Relaxed structures from a DFT study of interstitial H near the interface of SiO2 on Si0.75Ge0.25(110) strained to Si

They can include metastable forms and reference structures, such as a clean host or a free molecule. Learned potentials proposed many of the starting structures, and made any amorphous part.

A periodic cell (Ge24H7O73Si128, charge +1), relaxed in r2SCAN:
232
Lattice="10.8886 0 0 0 11.5491 0 -0.1192 0.8476 31.2664" pbc="T T T"
Si 1.472 0.314 0.617
Si 7.934 2.16 0.627
Si 7.975 6.062 0.626
Si 1.46 7.909 0.632
Si 1.59 4.122 0.693
Si 2.905 6.082 0.689
Si 2.732 9.887 0.686
Si 2.905 2.173 0.765
Si 6.678 4.13 0.834
Si 6.732 8.04 0.824
Si 8.089 9.941 0.803
Si 6.635 0.212 0.855
Si 0.007 0.303 2.515
Si 9.489 2.192 2.454
Si -0.002 4.123 2.497
Si 9.488 6.04 2.47
Ge 0.023 7.955 2.562
Si 9.542 9.926 2.622
Si 4.049 6.058 2.731
Si 3.995 9.903 2.68
Si 5.346 0.253 2.778
Si 4.038 2.191 2.795
Ge 5.406 4.124 2.81
Ge 5.423 8.002 2.786
Si 1.243 0.267 4.548
Si 8.161 2.195 4.471
Si 1.295 4.163 4.516
Si 8.199 6.045 4.505
Si 6.781 0.293 4.618
Si 2.672 6.055 4.611
Si 1.301 7.949 4.608
Ge 2.654 9.9 4.629
Ge 8.187 9.908 4.604
Ge 2.612 2.197 4.657
Si 6.856 4.129 4.661
Si 6.829 7.951 4.678
Si 10.854 0.245 6.514
Ge 9.468 2.168 6.485
Ge -0.025 4.152 6.51
Si 4.083 6.045 6.514
Si 9.496 6.091 6.474
Si 10.862 7.983 6.549
Si 5.458 0.258 6.564
Ge 4.079 2.209 6.6
Si 5.47 4.146 6.56
Si 5.435 7.974 6.575
Si 4.082 9.9 6.563
Si 9.511 9.893 6.584
Ge 8.123 6.064 8.432
Ge 1.345 0.268 8.477
Si 6.79 0.266 8.495
Si 2.701 2.221 8.538
Si 8.124 2.19 8.472
Si 1.336 4.108 8.49
Si 6.775 4.103 8.497
Ge 2.716 6.052 8.48
Si 1.337 7.998 8.479
Si 6.749 8.007 8.529
Si 2.737 9.875 8.502
Si 8.145 9.899 8.502
Si 9.488 2.188 10.399
Si -0.014 4.087 10.416
Si 4.075 6.085 10.437
Ge 9.543 6.063 10.407
Si 0.016 8.02 10.435
Si 9.512 9.9 10.419
Si -0.036 11.82 10.443
Ge 5.404 11.816 10.45
Si 4.012 2.203 10.471
Ge 5.416 4.125 10.463
Si 5.428 7.988 10.482
Si 4.034 9.864 10.472
Si 8.132 2.192 12.328
Si 2.677 2.188 12.4
Si 1.317 4.102 12.358
Si 6.782 4.095 12.417
Ge 2.675 6.064 12.36
Ge 8.133 6.054 12.393
Si 1.307 8.02 12.411
Si 6.744 7.993 12.438
Si 2.705 9.901 12.421
Ge 8.161 9.899 12.391
Si 1.343 11.806 12.365
Si 6.776 11.835 12.406
Si 4.056 2.172 14.309
Ge 9.517 2.216 14.263
Si 5.424 4.073 14.336
Si 0.005 4.151 14.304
Ge 4.099 6.066 14.339
Si 9.528 6.063 14.317
Si 5.417 11.826 14.327
Si -0.03 7.981 14.359
Si 5.424 8.033 14.396
Si 4.03 9.92 14.393
Si 9.485 9.866 14.379
Ge 0.014 11.782 14.355
Si 1.454 4.099 16.162
Ge 8.078 6.054 16.209
Si 2.774 2.168 16.266
Ge 8.197 2.192 16.283
Si 6.739 4.091 16.273
Si 2.726 6.035 16.272
Si 8.077 9.909 16.265
Si 1.351 11.849 16.343
Si 6.75 11.826 16.262
Ge 1.306 7.973 16.367
Si 6.692 8.018 16.388
Si 2.709 9.923 16.382
Si 0.188 4.195 18.082
Si 9.517 5.941 18.068
Si 4.106 2.18 18.22
Si 9.664 2.328 18.194
Si 5.437 4.107 18.24
Si 4.032 5.989 18.212
Si 9.412 9.971 18.173
Si 5.443 11.797 18.219
Si 10.667 7.977 18.257
Si -0.036 11.814 18.271
Si 5.29 7.944 18.362
Si 3.997 9.968 18.388
H 3.179 2.17 19.393
O 8.629 2.755 19.409
O 8.6 5.507 19.376
O 1.045 4.339 19.502
O 6.435 11.742 19.537
O 6.38 4.107 19.602
O 3.105 5.99 19.573
O 8.527 10.107 19.566
O 0.849 11.582 19.645
O 6.118 7.68 19.787
O 3.112 10.248 19.769
Si 7.957 4.131 19.947
Si 1.913 5.341 20.44
Si 0.274 7.921 20.538
Si 7.426 10.869 20.462
Si 1.765 10.64 20.593
O 1.014 6.551 21.025
O 1.052 9.259 21.045
H 9.834 7.945 21.184
Si 6.122 8.198 21.312
O 6.651 9.727 21.309
O 8.243 4.138 21.514
O 8.089 11.9 21.516
O 2.509 4.514 21.684
O 4.639 8.221 21.984
O 1.968 11.453 21.971
O 7 7.225 22.288
O 3.125 2.104 22.605
O 4.966 3.999 22.602
Si 3.371 3.698 22.748
Si 7.707 0.84 23.006
O 6.615 2.021 23.022
Si 8.727 4.607 22.958
O 9.191 6.165 23.039
Si 2.108 0.983 23.163
O 9.981 3.724 23.444
Si 8.106 7.288 23.484
O 0.726 1.689 23.636
Si 6.096 3.42 23.623
Si 4.468 8.345 23.588
O 8.438 8.88 23.662
O 9.051 1.271 23.77
O 7.031 11.175 23.798
O 7.386 4.371 23.863
O 3.233 9.296 23.968
Si 10.225 2.294 24.159
O 4.149 6.871 24.203
O 5.838 8.929 24.24
H 0.382 9.647 24.155
O 2.94 4.06 24.282
Si 7.242 9.719 24.413
O 2.678 11.77 24.479
O 7.801 6.872 25.048
O 0.823 9.879 24.975
Si 2.401 10.248 24.979
O 5.345 3.265 25.067
Si 3.905 3.818 25.568
Si 3.637 6.713 25.733
O 10.135 2.538 25.773
O 2.032 6.969 25.817
O 7.597 9.924 25.98
O 10.284 7.138 26.079
O 9.039 4.883 26.31
O 4.023 5.254 26.317
Si 8.803 6.485 26.259
H 6.69 0.718 26.488
O 2.874 10.034 26.518
O 3.244 2.74 26.565
O 4.392 7.857 26.578
Si 0.809 7.097 26.849
Si 9.432 3.439 26.909
Si 6.777 10.899 26.996
O 5.312 10.292 27.204
Si 4.083 9.281 27.282
O 8.129 2.782 27.613
O 8.181 7.04 27.644
O 1.36 1.343 27.809
O 1.002 8.338 27.85
O 0.894 5.817 27.855
Si 2.646 2.293 27.974
O 10.456 3.625 28.177
O 7.475 10.889 28.458
O 9.862 12.038 28.537
Si 0.798 4.487 28.697
O 9.679 9.433 28.727
O 2.149 3.643 28.788
O 3.865 8.874 28.842
O 3.724 1.493 28.87
O 7.362 4.944 28.879
Si 7.451 3.347 28.974
Si 7.463 6.537 28.99
Si 0.361 9.194 29.039
Si 0.527 12.136 28.966
O 5.934 2.822 29.074
O 5.983 7.179 29.126
O 1.108 10.63 29.141
Si 8.932 10.825 29.096
Si 4.808 2.058 29.928
Si 4.788 8.005 29.853
O 8.322 2.941 30.296
O 0.474 4.984 30.329
O 8.414 6.871 30.295
O 0.638 1.351 30.395
H 10.64 5.64 30.371
O 0.507 8.471 30.485
O 3.811 6.979 30.654
O 8.882 10.934 30.703
O 5.513 0.897 30.795
H 3.541 10.758 30.801
O 4.006 3.061 30.918
O 5.502 9.033 30.873
H 5.598 5.027 30.972

A periodic cell (Ge24H7O73Si128, charge +1), relaxed in r2SCAN:
232
Lattice="10.8886 0 0 0 11.5491 0 -0.1192 0.8476 31.2664" pbc="T T T"
Si 7.934 2.119 0.49
Si 6.598 4.029 0.477
Si 1.504 4.072 0.524
Si 8.372 6.507 0.48
Si 1.494 0.324 0.565
Si 1.451 7.912 0.637
Si 2.933 2.189 0.695
Si 2.81 6.034 0.713
Si 2.723 9.881 0.681
Si 6.597 0.205 0.832
Si 6.714 8.116 0.767
Si 8.099 9.992 0.792
Si 9.472 2.193 2.382
Si 0.026 4.09 2.43
Si 0.015 0.311 2.455
Si 9.496 5.987 2.502
Ge -0.001 7.954 2.548
Ge 5.518 4.247 2.633
Si 9.541 9.938 2.617
Si 4.123 2.257 2.685
Si 4.031 6.087 2.693
Ge 5.411 8.025 2.731
Si 4.007 9.944 2.654
Si 5.373 0.289 2.784
Si 8.172 2.203 4.421
Si 1.278 0.312 4.482
Si 1.295 4.169 4.468
Si 8.209 6.06 4.504
Si 6.798 0.308 4.618
Ge 2.677 2.245 4.573
Si 6.875 4.145 4.577
Si 2.683 6.056 4.592
Si 1.316 7.959 4.581
Si 6.831 7.968 4.63
Ge 2.662 9.92 4.598
Ge 8.194 9.923 4.596
Ge 9.483 2.186 6.445
Si 0 0.274 6.464
Ge 0 4.162 6.48
Si 5.481 4.157 6.491
Si 4.092 6.056 6.491
Si 9.522 6.104 6.458
Si -0.002 7.997 6.529
Si 5.443 7.988 6.539
Si 4.089 9.914 6.539
Si 5.467 0.273 6.553
Ge 4.089 2.224 6.559
Si 9.544 9.914 6.557
Ge 1.359 0.284 8.448
Si 8.143 2.202 8.442
Si 6.791 4.115 8.442
Ge 8.142 6.076 8.409
Si 6.806 0.278 8.48
Si 2.718 2.235 8.508
Si 1.351 4.12 8.47
Ge 2.735 6.062 8.465
Si 1.356 8.009 8.463
Si 6.768 8.023 8.497
Si 2.753 9.89 8.485
Si 8.171 9.916 8.478
Si -0.019 0.283 10.422
Si 4.031 2.213 10.446
Si 9.503 2.199 10.381
Si 0.003 4.098 10.4
Ge 5.439 4.134 10.424
Si 4.098 6.096 10.421
Ge 9.557 6.074 10.39
Si 0.033 8.03 10.42
Si 9.529 9.911 10.404
Ge 5.426 11.827 10.441
Si 5.45 8.001 10.463
Si 4.053 9.876 10.456
Si 8.154 2.201 12.322
Si 1.336 4.11 12.346
Ge 2.697 6.073 12.348
Si 1.36 11.816 12.349
Si 2.698 2.196 12.381
Si 6.799 4.102 12.392
Ge 8.15 6.062 12.377
Si 1.326 8.029 12.398
Si 6.761 8.003 12.432
Si 2.726 9.91 12.41
Ge 8.181 9.908 12.383
Si 6.795 11.844 12.403
Si 4.073 2.177 14.297
Ge 9.535 2.223 14.27
Si 5.442 4.079 14.317
Si 0.028 4.157 14.298
Ge 4.119 6.074 14.331
Si 9.548 6.069 14.301
Si -0.01 7.987 14.35
Ge 0.035 11.788 14.348
Si 5.438 11.833 14.33
Si 5.446 8.04 14.404
Si 4.05 9.927 14.388
Si 9.503 9.872 14.376
Si 1.479 4.104 16.159
Ge 8.097 6.058 16.191
Si 2.798 2.17 16.262
Ge 8.212 2.199 16.299
Si 6.753 4.098 16.259
Si 2.751 6.042 16.271
Si 8.096 9.914 16.268
Si 6.766 11.829 16.275
Si 1.37 11.852 16.343
Ge 1.326 7.977 16.361
Si 6.712 8.02 16.411
Si 2.732 9.924 16.381
Si 9.538 5.951 18.046
Si 0.206 4.202 18.075
Si 4.131 2.174 18.22
Si 9.677 2.344 18.218
Si 5.457 4.106 18.234
Si 4.053 5.989 18.218
Si 10.683 7.984 18.25
Si 9.425 9.979 18.181
Si 5.462 11.781 18.242
Si -0.024 11.824 18.274
Si 5.324 7.929 18.418
Si 4.019 9.95 18.396
O 8.609 5.535 19.349
H 3.195 2.178 19.386
O 8.682 2.79 19.464
O 1.058 4.342 19.497
O 6.408 4.107 19.588
O 3.114 5.994 19.571
O 8.543 10.103 19.577
O 0.871 11.587 19.64
O 6.435 11.704 19.576
O 3.115 10.223 19.764
O 6.105 7.65 19.872
Si 7.978 4.171 19.958
Si 1.923 5.344 20.438
Si 0.269 7.915 20.537
Si 7.444 10.842 20.497
Si 1.773 10.63 20.586
O 1.019 6.55 21.022
O 1.038 9.26 21.038
H 9.829 7.921 21.185
Si 6.119 8.18 21.4
O 6.705 9.689 21.363
O 8.229 4.263 21.528
O 8.101 11.879 21.55
O 2.52 4.521 21.683
O 4.623 8.269 22.039
O 1.992 11.437 21.962
O 6.938 7.213 22.443
O 3.14 2.099 22.559
O 4.973 4 22.607
Si 3.378 3.69 22.738
Si 7.714 0.838 23.035
O 6.63 2.027 23.02
Si 8.714 4.64 22.999
Si 2.116 0.992 23.131
O 9.15 6.194 23.208
O 9.972 3.73 23.415
O 0.725 1.703 23.562
Si 6.095 3.417 23.633
Si 4.408 8.373 23.641
Si 8.028 7.271 23.67
O 9.054 1.28 23.801
O 8.371 8.859 23.809
O 7.024 11.189 23.843
O 7.378 4.369 23.894
O 3.155 9.306 24.003
Si 10.244 2.308 24.136
O 4.074 6.888 24.224
H 0.332 9.689 24.207
O 2.931 4.019 24.274
O 5.758 8.975 24.33
Si 7.178 9.744 24.498
O 2.672 11.807 24.469
O 0.772 9.977 25.01
Si 2.358 10.303 24.999
O 5.342 3.265 25.073
O 7.722 6.867 25.254
Si 3.89 3.792 25.568
O 10.222 2.571 25.746
Si 3.518 6.687 25.735
O 1.903 6.884 25.802
O 7.524 9.955 26.063
O 3.964 5.237 26.308
O 10.168 7.146 26.292
O 8.999 4.835 26.369
Si 8.727 6.424 26.456
O 2.85 10.12 26.536
O 3.287 2.675 26.554
O 4.217 7.849 26.605
H 6.501 12.239 26.6
Si 9.483 3.394 26.918
Si 0.759 7.032 26.932
Si 6.685 10.88 27.103
Si 3.968 9.27 27.329
O 5.275 10.18 27.368
O 8.16 2.645 27.501
O 1.293 1.341 27.721
O 1.043 8.328 27.843
Si 2.601 2.257 27.935
O 0.878 5.776 27.93
O 8.131 6.8 27.96
O 10.442 3.588 28.212
O 7.455 10.887 28.531
O 9.838 12.028 28.528
O 2.146 3.604 28.726
O 6.944 4.652 28.692
O 9.695 9.421 28.711
Si 7.367 3.093 28.826
Si 0.771 4.455 28.822
O 3.596 1.356 28.858
O 5.941 2.375 28.946
O 3.704 8.85 28.885
Si 0.513 12.145 28.916
Si 7.071 6.196 29.013
O 5.717 7.038 28.993
Si 0.393 9.207 29.008
O 1.118 10.651 29.079
Si 8.94 10.804 29.1
Si 4.664 7.964 29.834
Si 4.735 1.861 29.88
O 8.288 2.862 30.157
O 0.649 1.352 30.349
O 0.511 4.849 30.375
O 0.554 8.528 30.464
O 7.477 6.106 30.746
O 3.764 6.961 30.716
O 5.562 8.947 30.75
O 8.926 10.909 30.713
O 4.03 2.986 30.818
H 5.366 4.843 30.788
H 9.269 7.807 30.778
H 3.524 10.674 30.792
O 5.395 12.307 30.862

A periodic cell (Ge24H7O73Si128, charge +1), relaxed in r2SCAN:
232
Lattice="10.8886 0 0 0 11.5491 0 -0.1192 0.8476 31.2664" pbc="T T T"
Si 1.517 4.103 0.514
Si 1.502 0.334 0.582
Si 7.959 2.067 0.595
Si 8.175 6.347 0.612
Si 1.472 7.923 0.628
Si 2.856 6.051 0.652
Si 2.74 9.896 0.671
Si 2.912 2.211 0.751
Si 6.465 3.847 0.845
Si 6.678 8.1 0.821
Si 8.106 9.946 0.795
Si 6.614 0.171 0.853
H 7.528 4.971 1.14
Si 9.492 2.218 2.444
Si 0.042 4.122 2.432
Si 0.021 0.326 2.483
Si 9.597 6.08 2.497
Ge 0.087 8.009 2.586
Si 9.559 9.943 2.617
Si 4 6.055 2.694
Si 3.983 9.9 2.675
Si 5.343 0.241 2.787
Si 3.979 2.135 2.807
Ge 5.392 7.984 2.791
Ge 5.305 4.087 2.857
Si 1.221 0.265 4.543
Si 8.161 2.191 4.455
Si 1.28 4.162 4.489
Si 8.202 6.055 4.472
Si 6.785 0.29 4.616
Si 6.862 4.127 4.632
Si 2.667 6.05 4.606
Si 1.322 7.961 4.636
Ge 2.66 9.916 4.636
Ge 8.193 9.912 4.594
Ge 2.584 2.189 4.678
Si 6.831 7.956 4.66
Si 10.842 0.241 6.511
Ge 9.466 2.172 6.475
Ge -0.024 4.154 6.493
Si 5.478 4.15 6.544
Si 4.085 6.045 6.502
Si 9.492 6.089 6.458
Si 5.464 0.264 6.564
Ge 4.081 2.213 6.596
Si 5.436 7.976 6.562
Si 10.858 7.982 6.554
Si 4.09 9.908 6.563
Si 9.505 9.889 6.583
Ge 8.122 6.065 8.42
Ge 1.345 0.27 8.468
Si 6.792 0.27 8.494
Si 2.702 2.224 8.533
Si 8.126 2.193 8.466
Si 1.335 4.11 8.478
Si 6.776 4.104 8.487
Ge 2.719 6.052 8.472
Si 1.338 7.996 8.478
Si 6.746 8.007 8.521
Si 2.737 9.876 8.497
Si 8.141 9.898 8.5
Si 9.492 2.189 10.391
Si -0.011 4.088 10.408
Si 4.076 6.085 10.431
Ge 9.544 6.064 10.398
Si 0.019 8.02 10.433
Si 9.514 9.9 10.413
Si -0.034 11.821 10.437
Ge 5.405 11.817 10.447
Si 4.012 2.203 10.468
Ge 5.417 4.125 10.455
Si 5.427 7.987 10.475
Si 4.035 9.865 10.467
Si 8.135 2.193 12.321
Si 2.679 2.188 12.397
Si 1.32 4.103 12.352
Si 6.784 4.094 12.41
Ge 2.678 6.064 12.356
Ge 8.135 6.054 12.384
Si 1.31 8.02 12.409
Si 6.745 7.993 12.431
Si 2.708 9.901 12.417
Ge 8.163 9.899 12.387
Si 1.345 11.806 12.359
Si 6.778 11.835 12.402
Si 4.058 2.172 14.306
Ge 9.521 2.217 14.256
Si 5.428 4.072 14.331
Si 0.009 4.152 14.299
Ge 4.103 6.066 14.335
Si 9.532 6.063 14.308
Ge 0.017 11.781 14.35
Si 5.421 11.826 14.324
Si -0.027 7.98 14.357
Si 5.428 8.033 14.392
Si 4.034 9.92 14.388
Si 9.488 9.866 14.376
Si 1.458 4.098 16.158
Ge 8.083 6.053 16.2
Si 2.778 2.167 16.264
Ge 8.204 2.193 16.277
Si 6.743 4.09 16.27
Si 2.729 6.034 16.269
Si 8.082 9.908 16.263
Si 1.354 11.847 16.339
Si 6.758 11.827 16.257
Ge 1.308 7.972 16.366
Si 6.697 8.017 16.386
Si 2.712 9.922 16.376
Si 0.193 4.194 18.08
Si 9.522 5.94 18.06
Si 4.112 2.178 18.218
Si 9.669 2.326 18.189
Si 5.441 4.106 18.24
Si 4.036 5.988 18.21
Si 9.414 9.969 18.174
Si 5.453 11.796 18.215
Si 10.669 7.975 18.257
Si -0.032 11.811 18.269
Si 5.294 7.942 18.364
Si 4.007 9.969 18.379
H 3.185 2.166 19.39
O 8.629 2.754 19.398
O 8.597 5.507 19.361
O 1.05 4.338 19.498
O 6.438 11.736 19.536
O 6.384 4.105 19.602
O 3.105 5.991 19.569
O 8.525 10.101 19.563
O 0.861 11.582 19.635
O 6.113 7.677 19.793
O 3.128 10.259 19.756
Si 7.963 4.131 19.943
Si 1.916 5.34 20.44
Si 0.283 7.925 20.539
Si 7.428 10.864 20.465
Si 1.782 10.645 20.586
O 1.014 6.549 21.022
O 1.079 9.256 21.02
H 9.845 7.959 21.186
Si 6.114 8.195 21.32
O 6.65 9.722 21.311
O 8.268 4.142 21.504
O 8.094 11.897 21.514
O 2.515 4.516 21.684
O 4.628 8.219 21.985
O 1.997 11.464 21.953
O 6.988 7.22 22.3
O 3.137 2.107 22.598
O 4.974 4.006 22.593
Si 3.38 3.699 22.747
Si 7.717 0.847 23.004
O 6.626 2.03 23.008
Si 8.744 4.612 22.952
O 9.197 6.176 23.029
Si 2.117 0.985 23.155
O 9.995 3.734 23.446
Si 8.102 7.285 23.489
O 0.737 1.698 23.619
Si 6.108 3.43 23.611
Si 4.444 8.343 23.589
O 8.417 8.878 23.669
O 9.055 1.288 23.769
O 7.398 4.383 23.847
O 7.032 11.184 23.794
O 3.192 9.273 23.964
Si 10.241 2.299 24.158
O 4.132 6.869 24.209
O 5.811 8.946 24.236
O 2.952 4.057 24.282
Si 7.223 9.726 24.408
O 2.698 11.78 24.473
H 0.382 9.214 24.662
O 0.78 10.07 24.832
Si 2.38 10.264 24.955
O 5.366 3.281 25.058
O 7.823 6.862 25.056
Si 3.919 3.811 25.566
Si 3.63 6.708 25.743
O 10.163 2.541 25.772
O 2.028 6.982 25.854
O 7.567 9.927 25.98
O 10.302 7.165 26.11
O 9.087 4.888 26.327
O 4.02 5.248 26.32
Si 8.826 6.482 26.268
H 6.652 0.727 26.472
O 3.296 2.701 26.55
O 2.854 10.011 26.494
O 4.401 7.854 26.576
Si 9.486 3.44 26.927
Si 0.816 7.045 26.916
Si 6.749 10.912 26.988
O 5.288 10.302 27.219
Si 4.066 9.278 27.268
O 8.143 2.795 27.589
O 8.168 7.028 27.645
O 1.386 1.319 27.781
O 0.886 5.756 27.866
O 1.001 8.298 27.909
Si 2.655 2.297 27.956
O 10.477 3.585 28.207
O 7.467 10.918 28.443
O 9.866 12.046 28.522
O 2.176 3.636 28.744
O 9.663 9.44 28.707
Si 0.79 4.47 28.811
O 3.838 8.87 28.83
O 3.718 1.502 28.894
O 7.369 4.934 28.926
Si 0.539 12.135 28.938
Si 7.473 3.333 28.955
Si 7.434 6.529 28.976
O 5.956 2.806 29.074
O 5.949 7.156 29.099
Si 0.34 9.194 29.053
O 1.102 10.624 29.121
Si 8.927 10.839 29.069
Si 4.766 7.999 29.827
Si 4.819 2.056 29.926
O 8.334 2.895 30.278
O 8.342 6.91 30.3
O 0.647 1.342 30.373
O 0.537 4.885 30.359
O 0.434 8.544 30.536
O 3.813 6.979 30.655
O 8.867 10.936 30.683
O 5.513 0.873 30.784
O 5.509 9.033 30.83
H 3.568 10.758 30.803
H 5.678 5.245 30.92
O 4.098 3.084 30.967

A periodic cell (Ge24H7O73Si128, charge +1), relaxed in r2SCAN:
232
Lattice="10.8886 0 0 0 11.5491 0 -0.1192 0.8476 31.2664" pbc="T T T"
Si 1.932 4.111 0.408
Si 1.445 0.319 0.616
Si 7.893 2.174 0.639
Si 7.931 6.073 0.632
Si 2.993 6.176 0.608
Si 1.416 7.894 0.646
Si 3.008 2.072 0.706
Si 2.683 9.879 0.722
Si 6.652 0.184 0.828
Si 6.632 4.14 0.827
Si 6.747 8.074 0.837
Si 8.134 9.944 0.816
O 0.602 4.153 1.292
Si 10.865 0.336 2.528
Si 9.359 2.161 2.544
Si 9.347 6.079 2.561
Ge 10.876 7.924 2.59
Si 9.557 9.93 2.638
Si 10.623 4.131 2.712
Si 4.02 6.052 2.723
Si 3.957 9.908 2.7
Si 5.333 0.243 2.754
Si 4.034 2.191 2.792
Ge 5.389 4.129 2.819
Ge 5.388 8.011 2.776
Si 8.071 2.169 4.543
Si 1.211 0.278 4.557
Si 6.715 0.267 4.64
Ge 2.575 2.208 4.644
Si 1.22 4.164 4.569
Si 2.626 6.048 4.605
Si 8.105 6.076 4.579
Si 1.269 7.946 4.626
Ge 2.614 9.905 4.647
Ge 8.156 9.908 4.604
Si 6.803 4.131 4.697
Si 6.754 7.977 4.707
Si 10.817 0.248 6.524
Ge 9.423 2.165 6.52
Si 4.036 6.045 6.515
Si 9.453 6.097 6.509
Si 5.399 0.247 6.584
Ge 4.032 2.21 6.6
Si 5.419 4.147 6.585
Ge 10.815 4.153 6.565
Si 5.371 7.987 6.601
Si 10.826 7.984 6.566
Si 4.017 9.902 6.597
Si 9.475 9.894 6.591
Ge 1.301 0.271 8.493
Si 6.749 0.265 8.506
Si 2.662 2.22 8.547
Si 8.082 2.188 8.501
Si 1.297 4.109 8.526
Si 6.737 4.105 8.515
Ge 2.676 6.054 8.488
Ge 8.082 6.067 8.46
Si 1.295 7.996 8.498
Si 6.709 8.011 8.541
Si 2.685 9.877 8.532
Si 8.109 9.901 8.51
Si 9.453 2.189 10.42
Si 10.839 4.088 10.447
Si 4.045 6.087 10.441
Ge 9.507 6.063 10.43
Si 9.479 9.902 10.426
Si 3.981 2.202 10.478
Ge 5.383 4.126 10.48
Si -0.021 8.019 10.453
Si 5.395 7.99 10.495
Si 4.001 9.865 10.489
Ge 5.372 11.815 10.465
Si 10.816 11.823 10.458
Si 8.103 2.194 12.347
Si 2.652 2.189 12.411
Si 1.293 4.103 12.378
Si 6.754 4.095 12.432
Ge 2.648 6.066 12.366
Ge 8.104 6.054 12.412
Si 1.28 8.021 12.423
Si 6.718 7.995 12.446
Si 2.677 9.902 12.436
Ge 8.134 9.901 12.399
Si 1.317 11.808 12.374
Si 6.749 11.835 12.418
Si 4.036 2.174 14.318
Ge 9.498 2.219 14.273
Si -0.013 4.153 14.322
Ge 4.08 6.068 14.339
Si 9.509 6.063 14.328
Si 5.396 11.826 14.339
Si 5.403 4.075 14.351
Si -0.051 7.981 14.371
Si 5.403 8.035 14.401
Si 4.01 9.921 14.401
Si 9.467 9.868 14.383
Ge -0.005 11.784 14.364
Si 1.444 4.102 16.174
Ge 8.062 6.054 16.218
Si 2.763 2.171 16.277
Ge 8.181 2.194 16.29
Si 6.721 4.093 16.289
Si 2.717 6.037 16.275
Si 8.063 9.911 16.266
Si 6.736 11.828 16.27
Si 1.343 11.851 16.346
Ge 1.295 7.972 16.373
Si 6.681 8.02 16.384
Si 2.697 9.922 16.389
Si 0.178 4.198 18.091
Si 9.507 5.944 18.072
Si 4.095 2.18 18.234
Si 9.655 2.328 18.194
Si 4.028 6 18.212
Si 9.409 9.971 18.165
Si 5.435 11.797 18.23
Si 5.425 4.11 18.262
Si 10.661 7.977 18.263
Si -0.043 11.814 18.268
Si 5.299 7.946 18.362
Si 3.995 9.962 18.389
H 3.164 2.165 19.403
O 8.609 2.752 19.399
O 8.587 5.51 19.377
O 1.036 4.345 19.509
O 6.427 11.74 19.547
O 6.371 4.112 19.623
O 3.076 6.029 19.556
O 8.53 10.114 19.557
O 0.844 11.575 19.639
O 6.157 7.687 19.77
O 3.103 10.23 19.766
Si 7.954 4.131 19.95
Si 1.909 5.355 20.436
Si 0.267 7.925 20.546
Si 7.437 10.876 20.461
Si 1.762 10.637 20.588
O 1.004 6.553 21.037
O 1.042 9.264 21.056
H 9.824 7.952 21.182
Si 6.171 8.191 21.301
O 6.682 9.726 21.315
O 8.282 4.129 21.509
O 8.113 11.915 21.5
O 2.546 4.527 21.658
O 4.689 8.197 21.971
O 1.984 11.463 21.953
O 7.058 7.22 22.272
O 3.162 2.114 22.567
O 5.01 4.004 22.571
Si 3.413 3.707 22.715
Si 8.775 4.612 22.946
Si 7.749 0.852 22.996
O 6.663 2.037 23.025
O 9.251 6.166 23.017
Si 2.15 0.995 23.139
O 10.023 3.727 23.44
Si 8.168 7.29 23.467
O 0.775 1.701 23.63
Si 6.141 3.446 23.603
Si 4.532 8.338 23.574
O 8.499 8.884 23.627
O 9.1 1.272 23.755
O 7.43 4.399 23.846
O 7.076 11.18 23.78
O 3.297 9.294 23.94
H 0.445 9.637 24.079
Si 10.271 2.297 24.153
O 2.98 4.074 24.245
O 4.227 6.868 24.204
O 5.905 8.924 24.219
Si 7.307 9.722 24.384
O 2.74 11.775 24.44
O 0.868 9.897 24.901
Si 2.448 10.253 24.929
O 5.395 3.314 25.047
O 7.883 6.882 25.039
Si 3.936 3.824 25.534
Si 3.686 6.73 25.725
O 10.187 2.534 25.768
O 2.093 7.053 25.767
O 7.686 9.929 25.945
O 10.356 7.149 26.082
O 9.129 4.891 26.303
O 4.01 5.252 26.311
Si 8.878 6.491 26.256
H 6.835 0.752 26.445
O 3.303 2.669 26.465
O 2.9 10.043 26.475
O 4.442 7.872 26.578
Si 0.891 7.11 26.83
Si 9.529 3.456 26.915
Si 6.857 10.924 26.935
O 5.363 10.358 27.042
Si 4.149 9.335 27.214
O 8.232 2.829 27.649
O 8.256 7.025 27.647
O 1.425 1.296 27.789
O 1.079 5.783 27.756
Si 2.746 2.211 27.889
O 1.052 8.311 27.885
O 10.594 3.625 28.153
O 7.5 10.881 28.423
O 9.893 12.034 28.529
Si 0.979 4.464 28.616
O 2.318 3.587 28.681
O 9.702 9.433 28.695
O 3.841 1.398 28.758
O 3.971 9.02 28.796
O 7.334 4.972 28.905
O 6.025 2.762 29.042
Si 7.51 3.379 28.99
Si 7.496 6.568 28.986
Si 0.374 9.184 29.041
Si 0.563 12.125 28.95
O 6.036 7.27 29.054
O 1.127 10.617 29.149
Si 8.952 10.82 29.078
Si 4.91 1.935 29.845
Si 4.895 8.147 29.795
H 0.851 4.918 30.094
O 8.36 2.995 30.334
O 8.377 6.927 30.318
O 0.666 1.359 30.372
O 0.477 8.487 30.5
O 3.924 7.145 30.622
O 8.889 10.917 30.688
O 5.613 12.326 30.72
O 5.616 9.16 30.818
H 3.505 10.75 30.844
O 4.109 2.89 30.877
H 5.522 5.028 30.987
